Relaxed point defects in Sr3Ga4O9 (P-1)

Each is one defect in a periodic cell, named by the atoms that it adds and removes. Nearby atoms may have rearranged, and its site needn't be the most stable one. Unless it was free, the lattice is the bulk crystal's, which may come from another functional.

One interstitial Ag atom (AgGa24O54Sr18, charge +1), loosely relaxed in r2SCAN:
97
Lattice="-8.9203 -7.7373 -0.0061 0.7408 -7.696 9.2726 -1.6747 7.7826 9.2763" pbc="T T T"
Sr -7.847 -7.259 1.711
Ga -2.404 -1.36 1.838
O -5.783 -5.829 1.865
O -1.473 -2.94 2.163
Ga -2.684 -4.284 2.514
O -8.667 -5.683 3.352
O -8.065 -9.073 3.519
O -4.164 -3.692 3.45
O -2.874 -0.821 3.563
Ga -4.3 -1.928 4.127
Sr -2.854 1.631 4.204
Sr -5.009 -6.049 4.286
Sr -1.005 -1.648 5.03
Ga -8.434 -5.781 5.167
Ga -1.72 -5.812 5.179
O -3.131 -6.939 5.726
O -0.972 0.843 5.659
O -6.837 -6.31 5.827
O -1.845 -4.033 5.81
O -4.668 1.466 5.766
O -8.618 -4.029 5.863
O -3.952 -1.976 5.935
O -6.102 -9.654 5.96
Ga -3.317 -3.465 6.806
Ga -1.146 4.283 6.863
O -4.509 -4.83 7.093
O -2.337 2.907 7.262
O -6.935 -1.842 7.375
O -0.158 -1.839 7.405
Ga -1.407 1.27 7.397
Ga -3.598 -6.403 7.45
Sr -4.908 -0.369 7.504
Sr -7.06 -8.097 7.566
Sr -6.841 -4.355 7.645
Sr -0.106 -4.381 7.639
O -8.688 -6.184 8.193
O -1.925 -6.177 8.21
O -6.517 1.583 8.19
O -2.476 0.102 8.33
O -9.234 0.166 8.309
O -4.648 -7.599 8.378
O -4.989 -10.584 8.469
Ga -3.709 -9.228 8.54
O -2.807 -2.863 8.478
O -9.603 -2.774 8.512
Ga -1.53 -1.518 8.545
Ga -8.284 -1.447 8.514
Ag -2.468 2.805 9.563
Ga -1.54 -6.221 10.017
Ga -8.382 -6.144 10.016
Ga -6.122 1.55 9.998
O -0.199 -4.924 10.098
O -7.153 -4.766 10.115
O -4.765 2.862 10.061
O -0.608 -7.85 10.209
O -5.18 -0.067 10.198
O -7.433 -7.745 10.277
O -7.906 -1.399 10.327
O -3.334 -9.274 10.352
O -1.186 -1.543 10.363
Sr -5.193 -11.032 10.939
Sr -3.024 -3.364 10.924
Sr -4.949 -7.324 11.029
Sr -9.628 -3.101 11.025
O -2.924 -5.859 11.13
Ga -6.25 -1.247 11.122
O -0.92 2 11.068
Ga -8.465 -8.991 11.152
Sr -2.831 0.257 11.172
O -5.357 -2.833 11.421
O -7.525 -10.541 11.502
Ga -8.676 -11.954 11.745
Ga -6.537 -4.189 11.764
O -5.847 -5.675 12.583
O -3.753 1.993 12.642
O -1.247 -3.697 12.732
O -5.179 -9.098 12.786
O -7.981 -3.602 12.796
O -3.058 -1.485 12.817
O -6.716 -0.704 12.844
O -8.996 -8.454 12.862
Ga -1.417 -1.944 13.424
Ga -8.125 -1.806 13.438
Sr -8.87 -5.994 13.559
Sr -7.047 -9.346 14.268
Sr -4.894 -1.6 14.324
Ga -5.555 -5.745 14.397
O -6.963 -6.878 14.945
O -5.737 -3.975 15.052
O -1.769 1.455 15.061
O -1.101 -1.985 15.23
Ga -7.188 -3.395 16.07
O -8.369 -4.775 16.308
Ga -7.438 -6.336 16.672
O -4.026 -1.805 16.675
Sr -4.046 -4.299 16.809
Sr -1.997 -0.344 16.807

One interstitial Ag atom (AgGa24O54Sr18, charge +3), relaxed in r2SCAN:
97
Lattice="-8.9203 -7.7373 -0.0061 0.7408 -7.696 9.2726 -1.6747 7.7826 9.2763" pbc="T T T"
Sr -8.04 -6.662 0.697
Ga -2.351 -1.241 1.799
O -5.895 -5.91 2.111
O -1.446 -2.832 2.141
Ga -2.664 -4.161 2.485
Ag -6.955 -7.285 3.233
O -8.561 -5.919 3.269
O -4.091 -3.542 3.509
O -2.836 -0.68 3.511
O -8 -8.909 3.791
Ga -4.256 -1.76 4.122
Sr -2.933 1.696 4.285
Sr -4.767 -5.685 4.541
Ga -1.642 -5.721 5.127
Sr -1.13 -1.565 5.09
Ga -8.461 -5.82 5.207
O -2.995 -6.93 5.719
O -6.799 -6.363 5.696
O -8.58 -4.041 5.727
O -1.004 0.873 5.692
O -1.862 -3.974 5.798
O -3.814 -1.831 5.914
O -4.682 1.462 5.904
O -6.162 -9.859 6.021
Ga -3.32 -3.372 6.8
Ga -1.127 4.224 6.78
O -4.501 -4.785 6.939
O -2.335 2.913 7.183
Ga -3.553 -6.329 7.416
O -6.808 -1.854 7.367
O -0.206 -1.801 7.407
Ga -1.425 1.336 7.469
Sr -7.037 -8.151 7.561
Sr -6.866 -4.367 7.643
Sr -0.112 -4.276 7.582
Sr -4.84 -0.364 7.59
Sr -4.669 3.379 7.69
O -8.634 -6.209 8.156
O -1.901 -6.037 8.166
O -4.618 -7.508 8.318
O -6.628 1.446 8.347
O -9.331 -3.016 8.403
Ga -8.244 -1.526 8.42
O -2.454 0.162 8.437
Ga -3.708 -9.151 8.528
O -2.894 -2.776 8.493
O -5.094 -10.391 8.577
Ga -1.547 -1.48 8.583
Ga -8.321 -6.223 9.98
Ga -1.587 -6.157 9.975
O -0.592 -7.77 10.062
O -7.004 -4.889 10.099
O -0.155 -4.916 10.075
Ga -6.176 1.544 10.13
O -7.382 -7.836 10.236
O -5.135 3.053 10.175
O -3.287 -9.139 10.326
O -8.045 -1.26 10.26
O -1.159 -1.599 10.386
O -5.213 -0.023 10.358
Sr -9.762 -3.334 10.767
Sr -5.075 -10.897 10.983
Sr -4.946 -7.226 10.982
Sr -3.078 -3.3 10.955
Ga -8.408 -9.077 11.125
O -9.713 -5.832 11.073
O -2.914 -5.774 11.115
Ga -6.387 -1.243 11.052
Sr -2.754 0.372 11.108
O -7.452 -10.632 11.515
O -5.469 -2.732 11.561
Ga -8.623 -12.008 11.749
Ga -6.53 -4.22 11.74
O -5.622 -5.526 12.619
O -3.742 2.098 12.603
O -1.172 -3.777 12.736
O -8.099 -3.704 12.663
O -5.145 -8.994 12.765
O -8.922 -8.549 12.844
O -3.011 -1.495 12.817
O -7.002 -0.702 12.808
Sr -8.869 -6.108 13.405
Ga -1.367 -1.994 13.397
Ga -8.17 -2.107 13.543
Sr -6.984 -9.338 14.262
Sr -4.908 -1.62 14.293
Ga -5.499 -5.692 14.439
O -6.952 -6.812 14.838
O -1.684 1.595 15.006
O -5.76 -4.002 15.23
O -1.108 -2.025 15.211
Ga -7.18 -3.483 16.303
Ga -7.397 -6.434 16.562
O -4.083 -1.821 16.627
Sr -2.13 -0.301 16.571
O -8.327 -4.854 16.793
O -8.539 -7.739 17.201

One interstitial Ag atom (AgGa24O54Sr18, charge -1), loosely relaxed in r2SCAN:
97
Lattice="-8.9203 -7.7373 -0.0061 0.7408 -7.696 9.2726 -1.6747 7.7826 9.2763" pbc="T T T"
Ga -2.293 -1.406 1.744
Sr -7.845 -7.364 1.753
O -5.834 -5.861 1.876
Ga -2.677 -4.259 2.529
O -1.444 -2.917 2.68
O -8.777 -5.709 3.297
O -4.207 -3.68 3.445
O -8.042 -9.101 3.531
O -2.897 -0.735 3.46
Ga -4.274 -1.874 4.037
Sr -2.831 1.665 4.225
Sr -4.975 -6.033 4.267
Sr -1.065 -1.667 4.949
Ga -8.446 -5.789 5.111
Ga -1.729 -5.779 5.177
O -3.124 -6.921 5.744
O -8.58 -4.016 5.742
O -0.937 0.819 5.68
O -6.838 -6.315 5.762
O -4.669 1.41 5.767
O -1.869 -4.028 5.877
O -3.908 -1.929 5.856
O -6.134 -9.72 5.97
Ga -3.361 -3.411 6.798
Ga -1.103 4.308 6.794
O -2.333 2.949 7.011
O -4.538 -4.791 7.091
O -6.833 -1.819 7.375
O -0.189 -1.843 7.389
Ga -1.409 1.389 7.397
Sr -7.084 -8.092 7.516
Ga -3.628 -6.369 7.45
Sr -4.841 -0.397 7.532
Sr -6.902 -4.346 7.633
Sr -0.103 -4.335 7.635
Sr -4.755 3.31 7.566
O -8.677 -6.182 8.207
O -1.975 -6.116 8.244
O -6.501 1.53 8.233
O -4.666 -7.601 8.339
O -9.217 0.074 8.336
O -2.462 0.21 8.334
O -9.223 -3.067 8.429
O -4.94 -10.604 8.471
Ga -3.677 -9.221 8.529
O -2.938 -2.674 8.453
Ga -8.209 -1.514 8.526
Ga -1.547 -1.429 8.515
Ag -2.889 4.948 9.121
Ga -8.302 -6.169 10.022
Ga -1.635 -6.095 10.074
O -6.972 -4.866 10.101
O -0.429 -4.66 10.089
Ga -6.119 1.541 10.053
O -4.798 2.853 10.12
O -7.368 -7.801 10.191
O -5.179 -0.09 10.23
O -3.341 -9.198 10.348
O -0.608 -7.609 10.338
O -1.168 -1.435 10.331
O -7.88 -1.503 10.353
Sr -5.165 -11.024 10.918
Sr -2.969 -3.226 10.922
Sr -4.934 -7.287 11.002
Sr -2.775 0.502 11.025
Ga -8.423 -8.987 11.113
Sr -9.667 -3.291 11.053
O -9.644 -5.804 11.189
O -3.028 -5.699 11.171
Ga -6.235 -1.275 11.153
O -7.509 -10.558 11.459
O -5.315 -2.838 11.54
Ga -8.716 -11.91 11.749
Ga -6.493 -4.227 11.771
O -5.937 -5.748 12.63
O -5.186 -9.07 12.748
O -3.831 1.976 12.666
O -8.874 -8.448 12.841
O -7.943 -3.628 12.789
O -1.248 -3.602 12.778
O -2.971 -1.3 12.795
O -6.727 -0.705 12.863
Ga -8.114 -1.85 13.439
Ga -1.361 -1.831 13.434
Sr -8.802 -6.014 13.556
Sr -4.858 -1.596 14.246
Sr -6.991 -9.348 14.279
Ga -5.557 -5.793 14.424
O -6.963 -6.909 15.002
O -1.755 1.535 15.039
O -5.721 -4.015 15.061
O -0.955 -1.852 15.24
Ga -7.158 -3.431 16.093
O -8.343 -4.806 16.412
O -4.087 -1.765 16.546
Ga -7.426 -6.388 16.731
Sr -2.055 -0.225 16.77

One interstitial Ag atom (AgGa24O54Sr18, atomic moments summing to 0.6 μB), loosely relaxed in r2SCAN:
97
Lattice="-8.9203 -7.7373 -0.0061 0.7408 -7.696 9.2726 -1.6747 7.7826 9.2763" pbc="T T T"
Sr -7.837 -7.347 1.775
O -5.815 -5.866 1.91
Ga -2.409 -1.265 1.885
O -1.478 -2.848 2.359
Ga -2.691 -4.241 2.489
O -8.782 -5.71 3.321
O -4.177 -3.666 3.45
O -8.048 -9.131 3.533
O -2.917 -0.737 3.599
Ga -4.323 -1.893 4.111
Sr -4.956 -6.041 4.298
Sr -2.827 1.704 4.282
Sr -1.023 -1.637 4.995
Ga -8.443 -5.785 5.131
Ga -1.699 -5.753 5.158
O -3.055 -6.944 5.73
O -0.927 0.816 5.694
O -6.83 -6.303 5.771
O -8.577 -4.015 5.791
O -1.857 -3.995 5.841
O -4.701 1.376 5.768
O -4.022 -1.986 5.921
O -6.129 -9.713 5.985
Ga -3.344 -3.438 6.809
Ga -1.136 4.31 6.767
O -2.354 2.936 6.97
O -4.511 -4.835 7.063
Ga -3.585 -6.395 7.433
O -6.907 -1.852 7.402
O -0.187 -1.814 7.389
Ga -1.422 1.386 7.404
Sr -7.081 -8.072 7.514
Sr -4.778 3.234 7.545
Sr -6.856 -4.355 7.625
Sr -0.086 -4.306 7.638
Sr -4.886 -0.427 7.559
O -8.689 -6.137 8.2
O -1.934 -6.118 8.221
O -6.515 1.507 8.244
O -4.624 -7.627 8.319
O -2.478 0.2 8.334
O -9.232 0.117 8.372
O -4.879 -10.635 8.465
Ga -3.649 -9.238 8.527
O -9.469 -2.914 8.468
O -2.895 -2.728 8.461
Ga -1.551 -1.433 8.52
Ga -8.26 -1.493 8.552
Ag -2.98 4.973 9.066
Ga -8.311 -6.156 10.014
Ga -1.592 -6.122 10.044
O -7.033 -4.8 10.095
O -0.342 -4.742 10.083
Ga -6.123 1.537 10.061
O -4.818 2.868 10.094
O -7.366 -7.785 10.167
O -5.179 -0.089 10.242
O -0.623 -7.709 10.293
O -1.165 -1.456 10.33
O -3.331 -9.201 10.358
O -7.883 -1.501 10.371
Sr -5.167 -11.037 10.92
Sr -2.973 -3.246 10.925
Sr -4.948 -7.295 11.003
Sr -9.65 -3.294 11.026
Sr -2.768 0.495 11.027
Ga -8.414 -8.98 11.096
O -9.652 -5.799 11.18
O -2.969 -5.763 11.172
Ga -6.23 -1.275 11.169
O -7.506 -10.553 11.452
O -5.31 -2.841 11.55
Ga -8.699 -11.916 11.746
Ga -6.5 -4.218 11.772
O -5.952 -5.759 12.611
O -3.76 2.044 12.641
O -5.195 -9.08 12.739
O -8.875 -8.435 12.815
O -7.95 -3.629 12.794
O -1.24 -3.604 12.759
O -2.981 -1.307 12.786
O -6.711 -0.72 12.887
Ga -1.358 -1.824 13.397
Sr -8.791 -6.017 13.538
Ga -8.11 -1.856 13.451
Sr -7.019 -9.345 14.274
Sr -4.825 -1.612 14.28
Ga -5.577 -5.812 14.407
O -6.978 -6.918 15.008
O -5.716 -4.022 15.046
O -1.729 1.579 15.037
O -0.946 -1.839 15.198
Ga -7.15 -3.432 16.088
O -8.337 -4.793 16.408
O -3.957 -1.813 16.647
Ga -7.437 -6.378 16.733
Sr -1.979 -0.185 16.705

One interstitial Ag atom (AgGa24O54Sr18, charge +2, atomic moments summing to 0.9 μB), loosely relaxed in r2SCAN:
97
Lattice="-8.9203 -7.7373 -0.0061 0.7408 -7.696 9.2726 -1.6747 7.7826 9.2763" pbc="T T T"
Sr -8.027 -6.634 0.779
Ga -2.367 -1.23 1.797
O -5.901 -5.891 2.047
O -1.477 -2.827 2.107
Ga -2.67 -4.17 2.462
Ag -7.028 -7.386 3.282
O -8.686 -5.839 3.276
O -4.1 -3.564 3.496
O -2.845 -0.689 3.517
O -8.044 -9.219 3.679
Ga -4.266 -1.782 4.114
Sr -2.923 1.702 4.264
Sr -4.781 -5.759 4.472
Ga -1.646 -5.714 5.129
Sr -1.105 -1.576 5.073
Ga -8.486 -5.776 5.167
O -2.994 -6.932 5.71
O -6.83 -6.352 5.669
O -0.999 0.873 5.69
O -8.586 -4.012 5.756
O -1.855 -3.964 5.798
O -3.852 -1.845 5.909
O -4.664 1.459 5.9
O -6.237 -9.894 6.048
Ga -3.326 -3.376 6.786
Ga -1.123 4.262 6.816
O -4.505 -4.79 6.928
O -2.329 2.933 7.166
Ga -3.561 -6.33 7.398
O -6.826 -1.848 7.373
O -0.212 -1.785 7.41
Sr -7.049 -8.134 7.547
Ga -1.421 1.355 7.455
Sr -6.858 -4.36 7.629
Sr -0.106 -4.256 7.563
Sr -4.844 -0.369 7.595
Sr -4.662 3.375 7.687
O -8.637 -6.192 8.158
O -1.911 -6.025 8.156
O -4.618 -7.522 8.298
O -6.58 1.455 8.307
O -2.462 0.185 8.42
Ga -3.704 -9.162 8.535
O -9.351 -2.99 8.452
O -2.907 -2.759 8.478
Ga -8.231 -1.519 8.473
O -5.071 -10.417 8.583
Ga -1.563 -1.46 8.567
Ga -8.316 -6.2 9.981
Ga -1.594 -6.14 9.965
O -0.608 -7.754 10.065
O -6.93 -4.942 10.078
O -0.173 -4.887 10.058
Ga -6.194 1.552 10.113
O -5.071 3.015 10.141
O -7.392 -7.829 10.225
O -3.306 -9.135 10.336
O -7.997 -1.289 10.302
O -1.177 -1.565 10.373
O -5.214 -0.013 10.368
Sr -3.063 -3.277 10.948
Sr -9.747 -3.242 10.871
Sr -5.099 -10.934 10.982
Sr -4.951 -7.235 10.973
Ga -8.426 -9.053 11.12
O -9.698 -5.798 11.08
O -2.921 -5.764 11.104
Ga -6.348 -1.244 11.126
Sr -2.762 0.415 11.087
O -7.484 -10.613 11.5
O -5.414 -2.774 11.482
Ga -6.467 -4.253 11.718
Ga -8.673 -11.976 11.758
O -5.567 -5.556 12.625
O -3.731 2.108 12.605
O -8.002 -3.781 12.682
O -1.23 -3.718 12.727
O -5.159 -9.017 12.76
O -8.924 -8.53 12.845
O -3.018 -1.421 12.812
O -6.889 -0.805 12.907
Sr -8.866 -6.101 13.411
Ga -1.39 -1.949 13.408
Ga -8.133 -2.161 13.542
Sr -6.993 -9.327 14.273
Sr -4.872 -1.628 14.31
Ga -5.488 -5.695 14.447
O -6.951 -6.808 14.854
O -1.689 1.595 15.015
O -5.758 -3.996 15.227
O -1.104 -1.995 15.221
Ga -7.183 -3.491 16.303
Ga -7.389 -6.442 16.591
Sr -2.108 -0.292 16.611
O -4.06 -1.814 16.651
O -8.328 -4.859 16.795
O -8.53 -7.725 17.266

One interstitial Na atom (Ga24NaO54Sr18, charge +1), loosely relaxed in r2SCAN:
97
Lattice="-8.9203 -7.7373 -0.0061 0.7408 -7.696 9.2726 -1.6747 7.7826 9.2763" pbc="T T T"
Sr -7.837 -7.265 1.729
Ga -2.377 -1.384 1.813
O -5.76 -5.841 1.862
O -1.451 -2.996 1.99
Ga -2.671 -4.312 2.46
O -8.663 -5.67 3.355
O -4.134 -3.7 3.404
O -8.064 -9.095 3.55
O -2.828 -0.872 3.552
Ga -4.285 -1.946 4.103
Sr -2.854 1.623 4.21
Sr -4.993 -6.048 4.288
Sr -0.994 -1.636 5.074
Ga -8.436 -5.771 5.172
Ga -1.714 -5.802 5.189
O -3.118 -6.944 5.731
O -0.971 0.85 5.673
O -6.836 -6.309 5.822
O -1.845 -4.023 5.831
O -4.684 1.426 5.752
O -8.62 -4.026 5.877
O -3.991 -2.001 5.919
O -6.107 -9.659 5.998
Ga -3.326 -3.464 6.814
Ga -1.168 4.285 6.85
O -4.507 -4.841 7.106
O -2.361 2.925 7.269
O -6.98 -1.864 7.398
O -0.168 -1.828 7.429
Ga -1.426 1.31 7.404
Ga -3.593 -6.413 7.453
Sr -4.919 -0.409 7.521
Sr -7.074 -8.077 7.575
Sr -6.842 -4.361 7.652
Sr -0.1 -4.376 7.652
O -1.929 -6.177 8.224
O -8.704 -6.146 8.196
O -6.518 1.547 8.191
O -2.484 0.142 8.345
O -9.248 0.151 8.331
O -4.638 -7.629 8.367
O -4.93 -10.64 8.467
Ga -3.686 -9.254 8.529
O -9.687 -2.794 8.549
O -2.854 -2.81 8.478
Ga -8.333 -1.481 8.537
Ga -1.552 -1.487 8.55
Na -2.462 3.258 9.487
Ga -1.549 -6.217 10.033
Ga -8.409 -6.116 10.025
Ga -6.096 1.525 9.996
O -4.667 2.749 10.03
O -0.226 -4.903 10.108
O -7.18 -4.726 10.133
O -0.6 -7.835 10.22
O -5.191 -0.113 10.194
O -3.318 -9.281 10.344
O -7.445 -7.721 10.257
O -7.918 -1.422 10.345
O -1.192 -1.521 10.363
Sr -5.195 -11.047 10.928
Sr -3.019 -3.333 10.932
Sr -4.951 -7.339 11.016
O -0.946 2.055 11.043
Ga -8.462 -8.979 11.136
O -2.935 -5.856 11.146
Sr -9.572 -3.125 11.092
Ga -6.257 -1.269 11.139
Sr -2.832 0.354 11.092
O -7.527 -10.536 11.474
O -5.352 -2.844 11.475
Ga -8.681 -11.941 11.751
Ga -6.535 -4.204 11.79
O -5.889 -5.722 12.579
O -1.248 -3.681 12.746
O -3.737 2.009 12.656
O -5.166 -9.112 12.769
O -7.961 -3.609 12.848
O -3.036 -1.425 12.79
O -8.968 -8.449 12.853
O -6.722 -0.708 12.86
Ga -1.41 -1.911 13.411
Sr -8.879 -6.007 13.545
Ga -8.116 -1.81 13.477
Sr -7.043 -9.356 14.269
Sr -4.865 -1.607 14.305
Ga -5.573 -5.779 14.39
O -6.981 -6.899 14.957
O -5.741 -4 15.032
O -1.764 1.469 15.077
O -1.066 -1.954 15.219
Ga -7.179 -3.416 16.071
O -8.364 -4.787 16.338
Ga -7.447 -6.36 16.686
O -3.997 -1.838 16.668
Sr -4.074 -4.352 16.788
Sr -1.996 -0.338 16.81

One interstitial F atom (FGa24O54Sr18, charge -1), relaxed in r2SCAN:
97
Lattice="-8.9203 -7.7373 -0.0061 0.7408 -7.696 9.2726 -1.6747 7.7826 9.2763" pbc="T T T"
Sr -7.849 -7.344 1.756
Sr -5.944 -3.364 1.816
Ga -2.404 -1.316 1.828
O -5.815 -5.885 1.856
O -1.447 -2.871 2.073
Ga -2.573 -4.275 2.424
O -8.863 -5.757 3.333
O -3.999 -3.656 3.402
O -8.092 -9.152 3.489
O -2.831 -0.782 3.562
Ga -4.255 -1.92 4.093
Sr -2.811 1.672 4.242
Sr -5.103 -5.916 4.311
F -6.579 -3.988 4.294
Sr -7.657 -1.859 4.916
Sr -0.993 -1.64 5.024
Ga -8.454 -5.756 5.133
Ga -1.669 -5.793 5.161
O -3.118 -6.899 5.654
O -0.961 0.816 5.697
O -6.914 -6.405 5.837
O -1.822 -4.03 5.844
O -4.654 1.436 5.758
O -6.133 -9.72 5.941
O -8.74 -4.056 5.904
O -3.96 -1.99 5.912
Ga -3.317 -3.467 6.798
Ga -1.274 4.291 6.849
O -4.503 -4.843 7.072
O -2.394 2.882 7.19
Ga -3.594 -6.425 7.396
O -6.947 -1.888 7.384
O -0.17 -1.877 7.405
Ga -1.428 1.33 7.419
Sr -7.091 -8.139 7.549
Sr -6.86 -4.403 7.547
Sr -4.926 -0.382 7.48
Sr -0.072 -4.396 7.622
Sr -4.71 3.377 7.632
O -8.701 -6.193 8.223
O -1.944 -6.193 8.195
O -6.498 1.572 8.192
O -4.661 -7.61 8.319
O -2.495 0.109 8.297
O -9.214 0.166 8.338
O -5.005 -10.61 8.494
Ga -3.74 -9.247 8.538
O -2.847 -2.827 8.471
O -9.725 -2.688 8.467
Ga -8.306 -1.48 8.507
Ga -1.547 -1.497 8.52
Ga -8.313 -6.179 10.024
Ga -1.576 -6.182 10.01
Ga -6.128 1.529 10.008
O -0.273 -4.857 10.058
O -7.056 -4.804 10.06
O -4.718 2.747 10.076
O -7.376 -7.797 10.237
O -0.618 -7.79 10.205
O -5.221 -0.119 10.173
O -3.331 -9.234 10.338
O -7.933 -1.516 10.325
O -1.193 -1.462 10.337
Sr -9.724 -3.315 10.909
Sr -3.028 -3.285 10.915
Sr -4.941 -7.286 10.999
Sr -2.81 0.478 10.963
Ga -8.463 -8.986 11.131
O -2.941 -5.806 11.14
Ga -6.282 -1.273 11.126
O -9.664 -5.843 11.175
O -7.557 -10.564 11.402
O -5.36 -2.839 11.492
Ga -8.708 -11.953 11.721
Ga -6.547 -4.212 11.745
O -5.891 -5.697 12.597
O -3.497 2.104 12.616
O -5.088 -8.992 12.73
O -8.01 -3.646 12.747
O -1.274 -3.643 12.694
O -3.034 -1.339 12.704
O -6.759 -0.719 12.843
O -8.903 -8.528 12.89
Ga -8.148 -1.869 13.407
Ga -1.441 -1.885 13.382
Sr -8.843 -6.062 13.561
Sr -4.852 -1.576 14.266
Ga -5.541 -5.769 14.405
O -6.923 -6.934 14.961
O -5.689 -3.992 15.073
O -1.75 1.438 15.113
O -1.32 -2.021 15.205
Ga -7.154 -3.424 16.078
O -8.339 -4.807 16.297
Ga -7.411 -6.368 16.667
O -4.06 -1.792 16.662
Sr -1.993 -0.372 16.845

One interstitial F atom (FGa24O54Sr18, charge +1), loosely relaxed in r2SCAN:
97
Lattice="-8.9203 -7.7373 -0.0061 0.7408 -7.696 9.2726 -1.6747 7.7826 9.2763" pbc="T T T"
Sr -7.882 -7.279 1.697
O -5.864 -5.84 1.828
Ga -2.412 -1.332 1.785
O -1.482 -2.908 2.083
Ga -2.687 -4.249 2.402
F -8.229 -9.431 3.214
O -8.907 -5.743 3.287
O -4.16 -3.667 3.392
O -2.855 -0.799 3.521
Sr -4.895 -6.048 4.134
Ga -4.295 -1.903 4.069
Sr -2.872 1.661 4.205
O -7.503 -7.823 4.612
Sr -1.031 -1.617 5.03
Ga -8.593 -5.834 5.075
Ga -1.725 -5.795 5.118
O -6.937 -6.702 5.482
O -3.127 -6.943 5.673
O -1.044 0.816 5.71
O -8.493 -4.13 5.824
O -1.883 -4.031 5.793
O -4.666 1.425 5.751
O -6.035 -9.718 5.929
O -3.942 -1.954 5.877
Ga -3.376 -3.464 6.756
Ga -1.088 4.25 6.771
O -4.609 -4.842 6.956
O -2.292 2.925 7.141
Ga -3.639 -6.388 7.377
O -0.218 -1.891 7.376
O -6.896 -1.792 7.378
Sr -4.877 -0.357 7.494
Ga -1.412 1.332 7.46
Sr -7.075 -8.271 7.59
Sr -0.119 -4.404 7.583
Sr -4.65 3.367 7.597
Sr -6.883 -4.228 7.777
O -8.617 -6.219 8.153
O -1.983 -6.151 8.164
O -6.543 1.588 8.153
O -4.677 -7.576 8.318
O -9.272 0.156 8.299
O -9.404 -2.895 8.402
O -2.931 -2.812 8.437
O -2.465 0.133 8.36
O -5.096 -10.493 8.462
Ga -3.738 -9.211 8.503
Ga -1.582 -1.525 8.519
Ga -8.275 -1.421 8.499
Ga -8.333 -6.238 9.996
Ga -1.596 -6.188 9.977
O -0.285 -4.86 10.031
Ga -6.175 1.569 9.963
O -4.868 2.886 10.026
O -7.147 -4.811 10.133
O -5.226 -0.052 10.146
O -7.384 -7.844 10.2
O -0.634 -7.804 10.153
O -3.353 -9.222 10.313
O -1.188 -1.555 10.329
O -7.964 -1.442 10.328
Sr -9.733 -3.421 10.773
Sr -5.196 -11.009 10.896
Sr -3.039 -3.308 10.911
Sr -4.97 -7.278 11.011
Sr -2.817 0.41 11.024
Ga -8.461 -9.021 11.12
O -9.716 -5.881 11.115
O -2.955 -5.815 11.117
Ga -6.267 -1.261 11.052
O -5.381 -2.847 11.381
O -7.538 -10.584 11.491
Ga -8.759 -11.935 11.689
Ga -6.593 -4.162 11.78
O -5.939 -5.658 12.614
O -3.804 2.032 12.592
O -5.178 -9.069 12.741
O -1.284 -3.648 12.729
O -8.061 -3.489 12.729
O -8.937 -8.468 12.832
O -3.037 -1.37 12.78
O -6.677 -0.703 12.774
Ga -1.414 -1.879 13.393
Ga -8.104 -1.712 13.434
Sr -8.845 -6.004 13.514
Sr -7.018 -9.338 14.244
Sr -4.886 -1.62 14.281
Ga -5.554 -5.762 14.418
O -6.973 -6.901 14.937
O -1.779 1.469 15.009
O -5.672 -4.001 15.093
O -1 -1.963 15.195
Ga -7.144 -3.439 16.074
O -8.37 -4.786 16.288
Ga -7.459 -6.355 16.649
O -4.044 -1.814 16.655
Sr -2.041 -0.327 16.74

One interstitial F atom (FGa24O54Sr18, charge +3), loosely relaxed in r2SCAN:
97
Lattice="-8.9203 -7.7373 -0.0061 0.7408 -7.696 9.2726 -1.6747 7.7826 9.2763" pbc="T T T"
Sr -8.066 -7.452 1.694
F -5.932 -6.028 1.715
Ga -2.618 -1.214 1.829
O -1.723 -2.783 2.281
Ga -2.76 -4.226 2.544
O -8.646 -5.717 3.328
O -4.576 -3.996 3.297
O -8.128 -9.201 3.46
O -2.879 -0.457 3.5
O -5.598 -1.985 3.892
Sr -5.095 -6.241 4.382
O -5.131 -3.257 4.404
Ga -4.249 -0.834 4.624
Sr -1.081 -1.627 4.969
Ga -1.683 -5.805 5.097
Ga -8.488 -5.828 5.164
O -4.767 0.785 5.35
O -3.077 -6.963 5.626
O -1.853 -4.031 5.725
O -1.024 0.827 5.671
O -6.904 -6.398 5.827
O -6.074 -9.823 5.871
O -8.67 -4.088 5.867
O -3.562 -1.729 6.028
Ga -3.271 -3.416 6.752
Ga -1.234 4.241 6.835
O -4.489 -4.79 6.899
O -2.484 2.881 6.991
Ga -3.547 -6.34 7.316
O -0.242 -1.886 7.344
O -6.956 -1.944 7.407
Ga -1.489 1.334 7.409
Sr -7.138 -8.204 7.463
Sr -0.023 -4.388 7.532
Sr -6.838 -4.458 7.579
Sr -4.872 -0.624 7.76
Sr -4.723 3.52 7.783
O -1.92 -6.086 8.143
O -4.662 -7.544 8.171
O -8.743 -6.161 8.17
O -6.434 1.467 8.166
O -4.832 -10.625 8.309
O -9.2 0.096 8.355
O -2.506 0.176 8.414
Ga -3.712 -9.136 8.451
O -9.722 -2.825 8.497
O -2.967 -2.752 8.467
Ga -8.336 -1.575 8.534
Ga -1.583 -1.483 8.492
Ga -6.059 1.46 9.944
Ga -8.315 -6.217 9.963
Ga -1.531 -6.127 9.955
O -6.857 -5.023 10.03
O -0.068 -4.969 10.033
O -7.367 -7.859 10.111
O -0.748 -7.839 10.127
O -5.211 3.049 10.212
O -3.552 -9.106 10.327
O -7.948 -1.551 10.342
O -1.148 -1.548 10.296
O -5.2 -0.102 10.318
Sr -5.217 -11.037 10.636
Sr -4.994 -6.93 10.625
Sr -3.011 -3.238 10.899
Sr -9.892 -3.318 10.959
Ga -8.415 -9.03 11.063
O -9.642 -5.807 11.123
O -2.893 -5.702 11.077
Sr -2.666 0.399 11.085
Ga -6.309 -1.35 11.15
O -7.422 -10.553 11.466
O -5.364 -2.891 11.502
Ga -8.59 -11.966 11.679
Ga -6.56 -4.273 11.709
O -5.956 -5.803 12.567
O -1.151 -3.611 12.631
O -3.725 2.078 12.554
O -8.03 -3.694 12.669
O -8.895 -8.47 12.777
O -2.998 -1.396 12.766
O -6.794 -0.762 12.838
Ga -8.187 -1.94 13.359
Ga -1.361 -1.876 13.357
Sr -8.8 -6.051 13.502
Sr -2.006 -5.768 13.504
Sr -4.846 -1.642 14.238
Sr -7.188 -9.5 14.337
Ga -5.586 -5.935 14.349
O -6.96 -7.04 14.959
O -1.74 1.476 14.994
O -5.521 -4.207 15.081
O -0.97 -1.942 15.16
Ga -7.067 -3.529 15.959
O -8.256 -4.866 16.318
Ga -7.398 -6.462 16.67
O -3.981 -1.762 16.66
Sr -1.965 -0.318 16.745
